Relaxed structures from a DFT study of the aqueous cleavage of the Si-O bond of Si(OH)3-OSiF3 (a cluster model of SiO2) by acid hydrolysis with H3O⁺; 3 further explicit waters

They can include metastable forms and fragments. Learned potentials proposed many of the starting structures.

The reactants' complex (3 F, 12 H, 8 O and 2 Si atoms, charge +1, singlet), relaxed in B3LYP-D4 in a continuum of water:
25
pbc="F F F"
O 0.059 1.708 -0.772
Si 1.066 0.464 -0.404
O 1.106 0.135 1.18
O 0.669 -0.771 -1.365
O 2.595 0.903 -0.812
Si 4.158 1.046 -0.682
F 4.685 0.677 0.766
F 4.92 0.107 -1.705
F 4.628 2.529 -0.982
O -1.168 -2.623 -0.579
O -2.676 -0.78 0.509
O -2.615 1.162 -1.107
O -1.246 0.024 2.552
H -1.665 1.428 -1.098
H 0.27 0.095 1.707
H 0.018 -1.457 -1.079
H -1.581 -3.122 -1.303
H -0.833 -3.292 0.042
H 0.171 2.561 -0.322
H -2.135 -1.531 0.101
H -2.169 -0.467 1.327
H -2.679 0.008 -0.177
H -2.807 0.899 -2.021
H -1.253 -0.588 3.307
H -1.519 0.884 2.914

The products' complex (3 F, 12 H, 8 O and 2 Si atoms, charge +1, singlet), relaxed in B3LYP-D4 in a continuum of water:
25
pbc="F F F"
O 1.32 2.671 -1.719
Si 0.722 1.652 -0.601
O -0.908 1.874 -0.618
O 1.402 1.813 0.868
O 0.872 -1.26 1.364
Si 1.616 -0.72 2.664
F 0.829 0.406 3.456
F 3.09 -0.194 2.412
F 1.742 -1.931 3.686
O -0.651 -1.277 -2.606
O 0.967 0.061 -0.886
O -2.393 -0.294 -0.905
O -1.95 -1.541 1.241
H 2.278 2.803 -1.796
H -1.298 2.755 -0.733
H 1.437 2.671 1.315
H -0.526 -2.241 -2.631
H -1.844 -0.751 -1.619
H -0.72 -0.996 -3.533
H 0.945 -0.807 0.467
H 0.465 -0.417 -1.596
H -1.943 0.595 -0.773
H -2.242 -0.836 -0.021
H -0.974 -1.566 1.343
H -2.236 -2.469 1.22

An intermediate (3 F, 12 H, 8 O and 2 Si atoms, charge +1, singlet), relaxed in B3LYP-D4 in a continuum of water:
25
pbc="F F F"
O -0.831 -0.864 -0.319
Si -0.049 -0.195 1
O 0.676 -1.171 2.114
O 0.311 1.427 0.915
O -1.479 -0.009 1.953
Si -2.045 -0.489 3.34
F -2.197 -2.068 3.467
F -1.174 -0.032 4.589
F -3.499 0.105 3.586
O -0.453 0.252 -2.65
O 1.586 -0.396 -0.108
O 1.74 -1.178 -2.7
O 0.327 2.456 -1.688
H -1.763 -1.081 -0.159
H 1.553 -1.514 1.891
H -0.247 1.99 1.475
H 0.384 -0.247 -2.898
H -0.726 -0.203 -1.786
H 0.343 2.221 -0.729
H 2.2 0.356 -0.082
H 1.601 -0.75 -1.039
H 1.645 -2.119 -2.923
H 2.559 -0.885 -3.133
H -0.153 1.206 -2.346
H -0.307 3.186 -1.769
